Relaxed point defects in NdZnPO (P4/nmm)

Each is one defect in a periodic cell, named by the atoms that it adds and removes. Nearby atoms may have rearranged, and its site needn't be the most stable one. Unless it was free, the lattice is the bulk crystal's, which may come from another functional.

O in place of one Nd atom (Nd15O17P16Zn16, charge -5), loosely relaxed in r2SCAN:
64
Lattice="-7.9615 -7.9615 0 7.9615 -7.9615 0 0 -7.9615 8.8582" pbc="T T T"
O 2.986 -6.971 0.046
O 0.986 -8.981 0.09
O -1.032 -6.971 0.106
O 0.986 -4.967 0.059
Nd 0.994 -11.05 1.152
Nd -3.008 -10.961 1.17
Nd 4.977 -10.936 1.151
Nd -3.122 -6.959 1.188
Nd 0.992 -6.966 1.231
Nd 5.066 -6.964 1.158
Nd 0.986 -2.887 1.162
P -1.105 -17.012 2.904
P -1.165 -12.809 2.878
P 3.218 -12.7 2.854
P -4.837 -9.149 2.902
P -4.982 -12.975 2.977
P -0.992 -8.945 2.992
P 2.991 -8.915 2.973
P -0.976 -4.985 2.988
O 1.163 -14.819 3.329
Zn 1.049 -12.915 3.9
Zn 1.028 -16.781 4.095
Zn -0.718 -14.879 4.294
Zn -0.997 -18.88 4.43
Zn -2.942 -16.887 4.425
Zn -4.97 -14.93 4.43
Zn 2.848 -14.9 4.366
Zn -2.974 -12.941 4.439
Zn 4.992 -12.877 4.431
Zn -4.944 -10.985 4.431
Zn -1.034 -10.961 4.429
Zn 3.063 -10.895 4.414
Zn -3.006 -8.995 4.418
Zn 1.005 -9.004 4.409
Zn -1.031 -6.967 4.424
Zn 0.999 -4.976 4.424
P 1.003 -18.885 5.814
P -2.948 -14.921 5.842
P 4.853 -14.917 5.803
P 1.012 -11.08 5.762
P 0.969 -7.003 5.862
P -2.978 -10.956 5.956
P 4.995 -10.919 5.956
P 0.922 -15.031 6.2
Nd -0.963 -20.923 7.641
Nd -5.004 -16.883 7.643
Nd 2.934 -16.903 7.645
Nd -5.013 -12.976 7.64
Nd 2.943 -12.966 7.645
Nd -0.971 -8.935 7.629
Nd -0.982 -16.889 7.677
Nd -0.979 -12.992 7.658
O 6.808 -14.932 8.647
O 0.989 -20.771 8.683
O -4.857 -14.93 8.689
O 0.988 -9.109 8.658
O -1.013 -18.895 8.842
O 2.989 -18.887 8.819
O 4.946 -16.919 8.815
O -2.975 -12.932 8.826
O 4.939 -12.934 8.814
O -0.998 -10.976 8.82
O 2.979 -10.977 8.823
O -2.987 -16.927 8.855

O in place of one Zn atom (Nd16O17P16Zn15, charge -2), loosely relaxed in r2SCAN:
64
Lattice="-7.9615 -7.9615 0 7.9615 -7.9615 0 0 -7.9615 8.8582" pbc="T T T"
O -0.956 -14.944 0.022
O -0.971 -11.012 0.036
O 1.021 -5 0.006
O 1.019 -9.011 0.069
Nd 1.04 -14.938 1.227
Nd -3.004 -10.979 1.19
Nd 1.042 -10.996 1.218
Nd 4.999 -10.988 1.159
Nd -2.976 -6.979 1.206
Nd 1.013 -6.992 1.208
Nd 4.976 -7.01 1.169
Nd 1.03 -3.003 1.177
P -4.88 -9.069 2.797
P -1.019 -17.005 2.869
P -4.938 -12.973 2.942
P 3.007 -12.868 2.916
P 3.019 -8.901 2.925
P -1.009 -8.968 2.963
P -1.002 -5.022 2.954
P -0.917 -13.056 3.09
Zn 1.202 -16.853 4.156
Zn 1.12 -12.739 4.327
Zn -4.964 -14.917 4.43
Zn 4.831 -13.089 4.428
Zn -2.954 -12.968 4.445
Zn 6.947 -10.981 4.388
Zn -4.937 -10.948 4.362
Zn 3.034 -10.89 4.369
Zn 4.992 -8.976 4.405
Zn 1 -8.853 4.371
Zn -3.138 -8.807 4.417
Zn 0.999 -4.947 4.39
Zn -0.986 -15.133 4.456
Zn -1.013 -10.898 4.461
Zn -1.031 -6.964 4.48
P 0.999 -18.837 5.799
P 1.026 -10.742 5.844
P 0.883 -15.403 5.95
P -3.015 -14.964 5.895
P 5.008 -14.945 5.943
P -2.993 -10.954 5.87
P 4.99 -10.968 5.867
P 1.018 -6.888 5.874
O 1.175 -13.733 6.06
Nd -0.978 -20.94 7.648
Nd 2.976 -16.951 7.613
Nd -4.953 -16.924 7.626
Nd -4.943 -12.96 7.623
Nd -0.91 -12.973 7.603
Nd 2.991 -12.968 7.59
Nd -0.97 -8.95 7.631
Nd -0.97 -16.975 7.703
O 1.023 -20.928 8.838
O 3.002 -18.944 8.82
O 4.99 -16.947 8.822
O 2.98 -14.951 8.811
O -4.953 -14.932 8.845
O -0.966 -14.947 8.85
O -2.947 -12.97 8.807
O -0.956 -10.981 8.796
O 3.002 -10.981 8.789
O -6.94 -16.919 8.851
O -2.987 -16.937 8.854
O 5 -12.974 8.853

O in place of one Zn atom (Nd16O17P16Zn15, charge -4), loosely relaxed in r2SCAN:
64
Lattice="-7.9615 -7.9615 0 7.9615 -7.9615 0 0 -7.9615 8.8582" pbc="T T T"
O 0.96 -12.945 0.001
O 2.977 -3.005 0.003
O 0.959 -0.985 0.004
O -1 -14.924 0.07
O -3.002 -12.927 0.068
O 4.96 -8.958 0.062
O 2.952 -6.962 0.094
Nd 4.954 -10.954 1.236
Nd -3.007 -10.93 1.243
Nd 0.981 -10.928 1.209
Nd -3.027 -6.966 1.158
Nd 0.947 -6.97 1.231
Nd 0.968 -2.998 1.216
Nd 0.984 -14.927 1.251
Nd 4.963 -6.966 1.258
P 2.834 -12.772 2.901
P -5.153 -9.124 2.897
P -0.784 -9.116 2.893
P -0.841 -4.82 2.919
P -1.029 -16.888 3.022
P -4.945 -12.984 2.993
P -1.029 -12.959 3.02
P 3.038 -8.904 2.994
O -2.818 -7.012 3.362
Zn -1.022 -6.995 4.238
Zn 4.521 -13.41 4.411
Zn -6.962 -12.9 4.418
Zn -4.987 -10.951 4.431
Zn -1.041 -10.895 4.441
Zn 2.992 -10.946 4.436
Zn 1.031 -9.007 4.415
Zn -2.987 -16.913 4.466
Zn 1.04 -16.815 4.459
Zn -5.01 -14.925 4.468
Zn -1.042 -14.922 4.496
Zn 1.049 -13.036 4.452
Zn -2.995 -12.924 4.464
Zn 6.921 -10.977 4.462
Zn -3.544 -8.466 4.47
P 0.992 -18.906 5.941
P 0.9 -14.922 5.946
P 0.991 -10.951 5.94
P -3.007 -10.928 5.884
P 4.955 -10.93 5.904
P 0.924 -6.968 5.861
P -3.058 -14.915 5.954
P 4.915 -14.91 6.245
Nd -1.013 -16.916 7.646
Nd -5.011 -12.911 7.648
Nd -1.014 -12.936 7.644
Nd -1.034 -20.92 7.656
Nd -5.011 -16.944 7.651
Nd 2.985 -16.873 7.659
Nd 2.984 -12.974 7.657
Nd -1.034 -8.929 7.659
O -3.017 -16.945 8.846
O 0.981 -16.905 8.835
O -5.047 -14.926 8.829
O -3.018 -12.905 8.841
O 0.976 -12.946 8.844
O -1.026 -10.935 8.846
O -1.026 -18.918 8.85
O 2.982 -18.886 8.851
O -1.01 -14.925 8.852

P in place of one O atom (Nd16O15P17Zn16, charge -1), relaxed in r2SCAN:
64
Lattice="-7.9615 -7.9615 0 7.9615 -7.9615 0 0 -7.9615 8.8582" pbc="T T T"
O 2.99 -10.89 0.039
O 2.991 -3.039 0.039
Nd 0.982 -10.95 1.21
Nd 4.995 -10.953 1.211
Nd -2.966 -10.938 1.211
Nd 1.01 -6.964 1.194
Nd 4.958 -6.965 1.203
Nd 0.982 -2.978 1.209
Nd 0.772 -14.925 1.327
Nd -2.777 -6.965 1.293
P -0.999 -16.932 2.969
P -4.97 -12.949 2.982
P -1 -12.921 2.97
P 2.996 -12.912 2.961
P -4.966 -8.979 2.961
P -0.977 -8.969 2.966
P 2.992 -8.944 2.983
P -0.978 -4.961 2.966
Zn -0.995 -18.908 4.433
Zn -2.984 -16.907 4.424
Zn 1.015 -16.912 4.411
Zn -1.012 -14.926 4.443
Zn 2.996 -14.925 4.397
Zn -2.985 -12.946 4.425
Zn 1.015 -12.941 4.411
Zn 4.974 -12.94 4.417
Zn 2.992 -10.963 4.426
Zn -4.971 -10.929 4.423
Zn -0.996 -10.945 4.433
Zn -2.987 -8.951 4.416
Zn 1.003 -8.947 4.424
Zn -0.982 -6.965 4.445
Zn 1.003 -4.983 4.424
Zn -4.978 -14.927 4.483
P 0.985 -18.893 5.881
P -2.96 -14.927 5.893
P 1.014 -14.926 5.868
P 4.971 -14.926 5.876
P 0.985 -10.959 5.881
P 4.996 -10.958 5.887
P -2.967 -10.932 5.887
P 0.966 -6.965 5.889
Nd -4.967 -17.132 7.542
Nd -4.966 -12.72 7.541
Nd -0.979 -20.882 7.645
Nd -0.991 -16.935 7.637
Nd -0.991 -12.917 7.637
Nd -0.979 -8.97 7.646
Nd 2.996 -16.901 7.652
Nd 2.997 -12.951 7.652
O -2.909 -16.988 8.849
O -0.933 -14.926 8.806
O 6.914 -14.926 8.825
O -2.91 -12.863 8.848
O 0.926 -20.824 8.857
O -0.99 -18.904 8.857
O 1.007 -16.911 8.851
O 4.975 -16.911 8.857
P -4.991 -14.926 8.855
O 2.991 -14.926 8.855
O 1.007 -12.941 8.85
O 4.976 -12.941 8.857
O -0.99 -10.948 8.857
O 0.927 -9.03 8.855

Nd in place of one O atom (Nd17O15P16Zn16, charge +1, atomic moments summing to 1.1 μB), loosely relaxed in r2SCAN:
64
Lattice="-7.9615 -7.9615 0 7.9615 -7.9615 0 0 -7.9615 8.8582" pbc="T T T"
O -2.896 -13.007 0.018
O 5.066 -8.886 0.018
O 3.03 -6.965 0.034
Nd -6.206 -6.961 0.054
O -0.743 -14.928 0.305
Nd 1.079 -10.937 1.125
Nd 1.08 -2.996 1.126
Nd -2.908 -10.954 1.197
Nd 5.054 -10.94 1.196
Nd -2.789 -6.967 1.17
Nd 1.012 -6.965 1.184
Nd 4.99 -6.965 1.293
Nd 0.355 -14.934 2.539
P 2.869 -13.016 2.823
P -5.09 -8.883 2.83
P 2.927 -8.952 2.946
P -1 -8.88 2.912
P -0.999 -5.049 2.912
P -5.031 -12.938 2.953
P -1.16 -17.164 3.103
P -1.155 -12.695 3.101
Zn 4.913 -13.025 4.27
Zn 2.939 -11.009 4.258
Zn -5.021 -10.885 4.278
Zn -3.045 -8.872 4.276
Zn 2.967 -14.929 4.407
Zn 6.955 -11.145 4.437
Zn -1.003 -10.751 4.433
Zn 4.857 -9.042 4.448
Zn 0.972 -8.915 4.425
Zn -1.003 -6.965 4.414
Zn 2.939 -6.967 4.382
Zn 0.972 -5.017 4.427
Zn 0.916 -17.083 4.493
Zn -3.095 -12.856 4.45
Zn 0.919 -12.777 4.49
Zn -1.312 -14.933 4.68
P 0.92 -14.928 5.756
P 4.944 -14.927 5.843
P 4.936 -11.117 5.815
P -3.017 -10.78 5.82
P 1.014 -18.945 5.88
P 1.018 -10.912 5.876
P 0.964 -6.966 5.919
P -3.181 -14.929 5.972
Nd -4.728 -17.262 7.341
Nd -4.726 -12.591 7.337
Nd -0.915 -16.945 7.595
Nd 3.078 -16.848 7.628
Nd 3.077 -13.007 7.628
Nd -0.915 -12.911 7.594
Nd -0.944 -20.932 7.669
Nd -0.943 -8.924 7.671
O 1.185 -20.757 8.579
O 1.185 -9.093 8.588
O -0.919 -14.927 8.736
O -0.945 -18.933 8.82
O 3.102 -18.809 8.828
O -2.944 -16.93 8.778
O 1.041 -16.91 8.797
O -2.946 -12.927 8.777
O 1.042 -12.944 8.797
O 3.102 -11.046 8.828
O -0.944 -10.924 8.82

Nd in place of one O atom (Nd17O15P16Zn16, charge +3), relaxed in r2SCAN:
64
Lattice="-7.9615 -7.9615 0 7.9615 -7.9615 0 0 -7.9615 8.8582" pbc="T T T"
O -0.784 -14.929 0.036
O -2.938 -12.973 0.014
O -4.906 -11.047 0.036
O -0.965 -10.967 0.016
O 3.055 -10.849 0.036
O -2.978 -8.983 0.017
O 1.017 -8.947 0.024
O 5.024 -8.922 0.013
O -0.993 -6.967 0.018
O -2.977 -4.952 0.017
O 1.018 -4.986 0.024
O -0.964 -2.967 0.015
O 3.013 -6.967 0.067
Nd 1.041 -10.943 1.194
Nd -2.98 -6.967 1.191
Nd 5.037 -6.967 1.224
Nd 1.042 -2.991 1.194
Nd -2.936 -10.975 1.283
Nd 5.026 -10.92 1.281
Nd 0.993 -6.967 1.254
Nd 0.808 -14.928 1.917
P -4.937 -12.901 2.929
P -1.06 -9.019 2.879
P 3.031 -9 2.925
P -1.061 -4.91 2.879
P 2.937 -12.976 2.954
P -5.022 -8.919 2.958
P -1.035 -16.886 3.06
P -1.038 -12.964 3.057
Zn 0.986 -9.076 4.24
Zn -1.184 -6.962 4.201
Zn 2.994 -6.972 4.322
Zn 0.978 -4.864 4.251
Zn -0.975 -18.922 4.428
Zn 4.943 -12.954 4.383
Zn 2.982 -10.992 4.387
Zn -4.98 -10.907 4.388
Zn -0.974 -10.931 4.429
Zn -3.015 -8.938 4.386
Zn 1.001 -16.929 4.524
Zn 2.981 -14.923 4.523
Zn -3.039 -12.946 4.471
Zn 0.999 -12.921 4.524
Zn 4.927 -8.947 4.471
Zn -1.097 -14.92 4.63
P 0.828 -6.972 5.412
P 1.013 -18.913 5.887
P 0.967 -14.926 5.946
P 4.975 -14.926 5.882
P 5.011 -10.992 5.862
P -2.951 -10.902 5.863
P 1.013 -10.941 5.887
P -3.14 -14.928 6
Nd -4.7 -17.321 7.485
Nd -4.7 -12.537 7.484
Nd -1.077 -20.809 7.624
Nd -1.076 -9.049 7.623
Nd -0.945 -16.911 7.687
Nd 3.003 -16.84 7.67
Nd 3.003 -13.017 7.67
Nd -0.944 -12.947 7.687
Nd -6.531 -14.929 7.96
O 1.117 -20.877 8.768
O -6.844 -16.942 8.769

Nd in place of one O atom (Nd17O15P16Zn16, charge +5), loosely relaxed in r2SCAN:
64
Lattice="-7.9615 -7.9615 0 7.9615 -7.9615 0 0 -7.9615 8.8582" pbc="T T T"
O -2.93 -12.982 0.011
O -0.973 -10.967 0.005
O 5.031 -8.911 0.01
O -0.979 -6.965 0.02
O -0.973 -2.965 0.004
O 3.006 -6.966 0.059
O -0.807 -14.927 0.16
Nd 1.064 -10.93 1.138
Nd 1.064 -3.002 1.138
Nd -2.972 -10.958 1.202
Nd 4.991 -10.936 1.201
Nd 1.02 -6.965 1.231
Nd 4.959 -6.966 1.25
Nd -2.777 -6.965 1.344
Nd 0.534 -14.926 2.006
P 2.908 -13.03 2.884
P -0.993 -8.951 2.924
P -5.058 -8.861 2.88
P -0.993 -4.985 2.926
P -4.996 -12.923 2.954
P 2.967 -8.978 2.954
P -1.1 -16.926 3.086
P -1.104 -12.933 3.09
Zn 4.941 -13.017 4.326
Zn 2.952 -11.038 4.305
Zn -5.014 -10.858 4.295
Zn -3.025 -8.876 4.314
Zn 6.991 -11.013 4.413
Zn -0.972 -10.883 4.415
Zn 0.992 -9 4.377
Zn -1.042 -6.97 4.412
Zn 2.944 -6.97 4.379
Zn 0.993 -4.94 4.38
Zn 0.973 -16.927 4.489
Zn 2.956 -14.926 4.477
Zn -3.084 -12.911 4.457
Zn 0.971 -12.929 4.488
Zn 4.882 -8.987 4.453
Zn -1.173 -14.933 4.681
P 5.011 -11.078 5.794
P -2.956 -10.813 5.789
P 0.941 -6.97 5.841
P 0.992 -18.882 5.861
P 0.926 -14.927 5.91
P 4.963 -14.93 5.876
P 0.991 -10.975 5.863
P -3.221 -14.93 6.029
Nd -4.753 -17.506 7.233
Nd -4.753 -12.347 7.23
Nd 3.019 -16.791 7.641
Nd 3.02 -13.064 7.642
Nd -0.978 -20.926 7.69
Nd -0.97 -16.908 7.689
Nd -0.971 -12.947 7.688
Nd -0.977 -8.928 7.69
Nd -5.781 -14.926 8.326
O 1.217 -20.986 8.756
O 3.047 -18.788 8.813
O 1.008 -16.905 8.845
O -6.744 -16.828 8.757
O -3.16 -16.801 8.814
O -3.161 -13.053 8.811
O 1.007 -12.949 8.844
O 3.047 -11.066 8.814

Nd in place of one O atom (Nd17O15P16Zn16, charge +2, atomic moments summing to 0.5 μB), relaxed in r2SCAN:
64
Lattice="-7.9615 -7.9615 0 7.9615 -7.9615 0 0 -7.9615 8.8582" pbc="T T T"
O -2.938 -12.976 0.012
O -4.906 -11.048 0.039
O -0.965 -10.975 0.015
O 3.055 -10.847 0.04
O -2.97 -8.989 0.013
O 1.016 -8.951 0.024
O 5.024 -8.919 0.012
O -0.994 -6.966 0.009
O 1.016 -4.981 0.024
O -2.969 -4.944 0.012
O -0.964 -2.958 0.014
O -0.789 -14.928 0.055
O 3.006 -6.967 0.072
Nd 1.037 -10.956 1.203
Nd -2.981 -6.966 1.187
Nd 5.027 -6.966 1.229
Nd 1.037 -2.977 1.203
Nd -2.933 -10.977 1.288
Nd 5.028 -10.918 1.287
Nd 0.984 -6.966 1.256
Nd 0.748 -14.929 1.943
P -4.941 -12.904 2.941
P -1.061 -9.011 2.875
P 3.019 -8.996 2.938
P -1.06 -4.919 2.876
P 2.938 -12.977 2.958
P -5.023 -8.918 2.961
P -1.048 -16.927 3.069
P -1.049 -12.93 3.07
Zn -1.178 -6.964 4.176
Zn 0.973 -9.066 4.267
Zn 2.983 -6.972 4.331
Zn 0.977 -4.867 4.27
Zn 4.943 -12.963 4.387
Zn 2.981 -10.994 4.38
Zn 6.992 -10.981 4.411
Zn -4.979 -10.904 4.381
Zn -0.974 -10.913 4.409
Zn -3.015 -8.929 4.387
Zn -3.03 -16.914 4.478
Zn 0.992 -16.929 4.53
Zn 2.97 -14.926 4.509
Zn -3.029 -12.946 4.483
Zn 0.993 -12.922 4.527
Zn -1.073 -14.929 4.577
P 0.803 -6.967 5.431
P 1.013 -18.912 5.887
P 0.963 -14.926 5.95
P 4.973 -14.927 5.876
P 5.014 -11.005 5.861
P -2.948 -10.889 5.862
P 1.011 -10.941 5.886
P -3.123 -14.93 5.99
Nd -4.69 -17.332 7.469
Nd -4.69 -12.524 7.469
Nd -1.062 -20.83 7.622
Nd -1.062 -9.026 7.622
Nd -0.942 -16.916 7.677
Nd 3.004 -16.839 7.669
Nd 3.004 -13.018 7.669
Nd -0.941 -12.94 7.676
Nd -6.465 -14.928 7.981
O 1.122 -20.872 8.756
O -6.839 -16.945 8.757

Nd in place of one O atom (Nd17O15P16Zn16, charge +4, atomic moments summing to 0.5 μB), relaxed in r2SCAN:
64
Lattice="-7.9615 -7.9615 0 7.9615 -7.9615 0 0 -7.9615 8.8582" pbc="T T T"
O -2.914 -12.992 0.01
O -0.958 -10.968 0.013
O 3.071 -10.82 0.022
O 1.024 -8.94 0.009
O 5.047 -8.902 0.01
O -0.988 -6.966 0.007
O 1.024 -4.992 0.008
O 3.071 -3.113 0.021
O -0.958 -2.964 0.013
O -0.701 -14.929 0.064
O 3.019 -6.966 0.073
Nd 1.057 -10.928 1.181
Nd -2.931 -6.966 1.185
Nd 0.999 -6.966 1.248
Nd 5.02 -6.967 1.236
Nd 1.057 -3.004 1.18
Nd -2.927 -10.983 1.264
Nd 5.034 -10.911 1.264
Nd 0.685 -14.928 2.038
P 2.912 -12.99 2.924
P -4.955 -12.921 2.946
P -1.045 -9.001 2.877
P 3.01 -8.974 2.945
P -5.052 -8.907 2.925
P -1.05 -4.933 2.877
P -1.067 -16.893 3.091
P -1.065 -12.958 3.089
Zn -1.17 -6.97 4.239
Zn 4.93 -12.983 4.347
Zn 0.977 -9.042 4.281
Zn -3.031 -8.92 4.341
Zn 0.968 -4.891 4.279
Zn 2.972 -10.995 4.362
Zn 6.988 -10.988 4.426
Zn -4.993 -10.902 4.364
Zn -0.969 -10.905 4.427
Zn 2.953 -6.966 4.367
Zn 0.99 -16.945 4.526
Zn 2.968 -14.93 4.498
Zn -3.062 -12.944 4.481
Zn 0.996 -12.913 4.526
Zn 4.9 -8.947 4.486
Zn -1.148 -14.92 4.678
P 0.803 -6.966 5.539
P 5.006 -11.031 5.833
P -2.955 -10.865 5.832
P 1.01 -18.913 5.878
P 0.947 -14.928 5.926
P 4.954 -14.931 5.869
P 1.013 -10.945 5.878
P -3.194 -14.927 6.039
Nd -4.694 -17.401 7.425
Nd -4.695 -12.455 7.424
Nd -1.036 -20.827 7.628
Nd -1.036 -9.029 7.627
Nd -0.939 -16.917 7.682
Nd 3.019 -16.815 7.658
Nd 3.019 -13.041 7.658
Nd -0.939 -12.939 7.682
Nd -6.387 -14.928 8.055
O 1.158 -20.855 8.735
O -6.804 -16.963 8.734
O -3.001 -12.916 8.849
O -3 -16.939 8.851

Nd in place of one P atom (Nd17O16P15Zn16, charge +2), loosely relaxed in r2SCAN:
64
Lattice="-7.9615 -7.9615 0 7.9615 -7.9615 0 0 -7.9615 8.8582" pbc="T T T"
O -0.984 -14.928 0.023
O -2.936 -12.91 0.04
O 0.991 -12.925 0.02
O -1.028 -10.963 0.014
O 3.006 -10.96 0.009
O -4.956 -10.938 0.02
O -6.969 -8.971 0.024
O -3.051 -8.988 0.046
O 5.029 -8.984 0.029
O -4.994 -6.968 0.005
O -3.046 -4.952 0.034
O -1.024 -2.977 0.002
Nd 0.993 -10.891 1.13
Nd 0.987 -3.046 1.127
Nd -2.996 -6.966 1.175
Nd 4.956 -6.97 1.167
Nd 0.993 -14.927 1.274
Nd -2.99 -10.955 1.304
Nd 4.97 -10.943 1.294
Nd 0.955 -6.972 1.475
P -1.005 -16.921 2.931
P -5.013 -12.968 2.892
P -0.943 -8.926 2.896
P 2.938 -8.912 2.887
P -0.938 -5.015 2.891
P -0.965 -12.964 2.981
P 3.008 -12.969 2.953
P -4.992 -8.884 2.987
Zn -2.973 -16.838 4.337
Zn -2.963 -13.016 4.347
Zn 2.96 -10.956 4.334
Zn -5.021 -10.915 4.337
Zn 7.004 -10.935 4.346
Zn 0.963 -16.8 4.416
Zn 1.038 -13.038 4.429
Zn 4.982 -13.023 4.351
Zn -6.954 -12.913 4.406
Zn -0.948 -10.958 4.363
Zn 1.007 -8.971 4.412
Zn -2.99 -8.868 4.351
Zn -0.954 -6.967 4.442
Zn 2.969 -6.961 4.443
Zn -0.851 -14.949 4.699
Zn 2.846 -14.892 4.756
P -2.989 -10.947 5.754
P 4.977 -10.945 5.757
P 0.994 -18.848 5.854
P -3.079 -14.932 5.876
P 5.108 -14.929 5.886
P 1.01 -10.99 5.858
P 1.008 -6.959 5.878
Nd 0.975 -14.939 7.284
Nd -1.277 -17.118 7.576
Nd 3.263 -17.122 7.56
Nd -1.269 -12.745 7.573
Nd 3.255 -12.742 7.553
Nd -0.951 -20.942 7.658
Nd -5.029 -16.886 7.655
Nd -5.029 -12.975 7.654
Nd -0.945 -8.915 7.656
O 0.987 -16.836 8.568
O -0.99 -14.933 8.632
O 2.98 -14.932 8.558
O 0.987 -13.031 8.556

Nd in place of one P atom (Nd17O16P15Zn16, charge +4), loosely relaxed in r2SCAN:
64
Lattice="-7.9615 -7.9615 0 7.9615 -7.9615 0 0 -7.9615 8.8582" pbc="T T T"
O -2.951 -12.907 0.041
O 0.993 -12.927 0.001
O -1.024 -10.979 0.04
O 5.011 -8.986 0.043
O -4.966 -6.965 0.004
O 6.954 -6.965 0.008
O -1.024 -2.953 0.04
O 0.992 -1.002 0.002
O 3.016 -10.99 0.055
O -4.948 -10.902 0.056
O -3.02 -8.983 0.053
O -3.019 -4.946 0.051
Nd 4.93 -6.963 1.141
Nd 0.988 -14.926 1.226
Nd 0.99 -10.919 1.157
Nd -2.968 -6.964 1.163
Nd 0.99 -3.009 1.159
Nd -2.981 -10.948 1.322
Nd 4.981 -10.947 1.327
Nd 0.94 -6.968 1.497
P -5.01 -12.971 2.915
P 2.957 -12.964 2.95
P -0.961 -8.925 2.921
P 2.953 -8.922 2.918
P -0.959 -5.008 2.916
P -0.968 -16.907 2.954
P -0.966 -12.951 2.952
P -5.003 -8.93 2.953
Zn -0.951 -18.904 4.382
Zn 0.995 -16.823 4.412
Zn -4.958 -14.926 4.438
Zn -0.932 -14.929 4.386
Zn 2.93 -14.928 4.377
Zn -2.983 -12.984 4.366
Zn 0.996 -13.031 4.409
Zn 4.977 -12.982 4.369
Zn -6.961 -12.926 4.425
Zn -0.95 -10.957 4.381
Zn 2.941 -10.952 4.379
Zn -5.02 -10.945 4.382
Zn 1 -8.967 4.428
Zn -2.984 -8.915 4.378
Zn 4.978 -8.913 4.373
Zn -1.013 -6.965 4.438
P -2.983 -10.954 5.779
P 4.976 -10.946 5.778
P 0.997 -18.84 5.872
P -2.909 -14.927 5.877
P 4.91 -14.926 5.881
P 0.998 -11.013 5.871
P 0.999 -6.964 5.889
Nd 1.03 -14.928 7.303
Nd 3.234 -17.19 7.596
Nd -1.242 -17.148 7.606
Nd -1.239 -12.707 7.602
Nd 3.233 -12.664 7.599
Nd -0.961 -20.933 7.663
Nd -5.012 -16.879 7.668
Nd -5.011 -12.975 7.666
Nd -0.96 -8.921 7.662
O 2.923 -14.928 8.53
O 0.997 -16.845 8.561
O -0.909 -14.928 8.602
O 0.996 -13.011 8.557

Nd in place of one P atom (Nd17O16P15Zn16, charge -2, atomic moments summing to 1.3 μB), loosely relaxed in r2SCAN:
64
Lattice="-7.9615 -7.9615 0 7.9615 -7.9615 0 0 -7.9615 8.8582" pbc="T T T"
O -2.946 -12.908 0.021
O 0.993 -12.948 0.045
O -1.002 -10.966 0
O 2.989 -10.97 0.011
O -4.961 -10.891 0.039
O 5.001 -8.952 0.012
O -6.967 -8.937 0.037
O -3.011 -8.948 0.023
O -4.988 -6.961 0.042
O -3.026 -4.949 0.023
O -1.012 -2.934 0.03
O -0.99 -14.924 0.056
Nd 0.987 -10.901 1.182
Nd 4.923 -6.951 1.184
Nd -2.953 -6.948 1.176
Nd 0.99 -3.006 1.198
Nd 0.99 -14.923 1.333
Nd -2.971 -10.928 1.287
Nd 4.959 -10.92 1.286
Nd 0.976 -6.941 1.278
P -1.012 -16.952 2.927
P -4.995 -12.971 2.923
P 3.023 -12.871 2.875
P -1.02 -12.832 2.876
P -4.957 -8.967 2.935
P -0.952 -8.904 2.917
P 2.949 -8.912 2.92
P -0.963 -4.999 2.922
Zn -2.921 -13.007 4.336
Zn 4.928 -13.001 4.334
Zn -3.002 -8.884 4.339
Zn 4.997 -8.906 4.342
Zn -0.928 -18.898 4.371
Zn -0.944 -10.958 4.376
Zn 2.921 -10.988 4.358
Zn -5.027 -10.939 4.363
Zn 1 -8.964 4.429
Zn -0.977 -6.966 4.444
Zn 2.964 -6.973 4.45
Zn 1.003 -5.069 4.417
Zn 0.947 -13.177 4.544
Zn -0.786 -15.088 4.728
Zn 2.777 -14.982 4.698
Zn 1.042 -16.843 4.855
P -2.985 -10.932 5.799
P 4.972 -10.94 5.798
P 1.004 -19.113 5.888
P -3.064 -14.919 5.868
P 5.049 -14.915 5.866
P 1.001 -10.925 5.876
P 0.988 -7.024 5.915
Nd 0.996 -14.882 7.045
Nd -1.153 -17.072 7.571
Nd 3.141 -17.077 7.578
Nd -1.175 -12.736 7.585
Nd 3.165 -12.733 7.591
Nd -0.953 -20.939 7.668
Nd -5.009 -16.873 7.67
Nd -5.017 -12.969 7.667
Nd -0.962 -8.906 7.672
O 0.99 -16.868 8.684
O -0.972 -14.902 8.676
O 2.971 -14.906 8.666
O 0.993 -12.933 8.721

Nd in place of one P atom (Nd17O16P15Zn16, charge -4), loosely relaxed in r2SCAN:
64
Lattice="-7.9615 -7.9615 0 7.9615 -7.9615 0 0 -7.9615 8.8582" pbc="T T T"
O 0.991 -12.97 0.04
O -2.942 -12.938 0.014
O 2.984 -11.01 0.028
O -3.025 -8.952 0.008
O -6.97 -8.922 0.043
O -0.992 -2.935 0.029
O -0.983 -14.932 0.052
O -5.001 -6.968 0.052
Nd 0.977 -10.935 1.202
Nd -2.966 -6.953 1.167
Nd 0.978 -6.968 1.238
Nd 4.928 -6.981 1.18
Nd 1.015 -3.002 1.193
Nd -2.984 -10.955 1.275
Nd 4.975 -10.945 1.281
Nd 0.98 -14.926 1.39
P -1.138 -17.009 2.781
P -1.05 -12.763 2.799
P 3.138 -12.843 2.773
P -4.917 -9.127 2.779
P -4.995 -13.039 2.905
P -0.981 -8.854 2.899
P 2.895 -8.935 2.901
P -0.894 -4.991 2.895
Zn 5.044 -12.923 4.296
Zn -5.015 -11.001 4.331
Zn -0.972 -10.885 4.335
Zn 4.931 -8.939 4.323
Zn -3.122 -8.817 4.339
Zn -0.815 -18.769 4.377
Zn -2.849 -13.079 4.355
Zn 2.822 -11.074 4.365
Zn 0.971 -8.905 4.435
Zn 2.943 -6.996 4.435
Zn -0.979 -6.939 4.426
Zn 1.019 -5.039 4.445
Zn 1.858 -16.488 4.737
Zn -0.59 -15.787 4.743
Zn 2.615 -14.056 4.734
Zn 0.178 -13.344 4.75
P -3.085 -14.957 5.84
P 5.023 -14.878 5.813
P -2.986 -10.94 5.77
P 4.981 -10.944 5.77
P 1.044 -19.069 5.871
P 0.955 -10.798 5.866
P 0.969 -6.976 5.919
Nd 1.01 -14.934 6.892
Nd -1.153 -17.086 7.593
Nd 3.126 -17.127 7.603
Nd -5.031 -12.99 7.648
Nd 3.16 -12.764 7.61
Nd -1.131 -12.739 7.596
Nd -0.943 -20.953 7.658
Nd -5.031 -16.87 7.655
Nd -0.935 -8.912 7.654
O 2.964 -14.948 8.643
O 0.98 -16.9 8.698
O -0.953 -14.917 8.652
O 1.005 -12.965 8.69
O 5.009 -16.934 8.839
O -3.02 -12.938 8.842
O -0.997 -18.953 8.851
O -4.969 -18.857 8.855
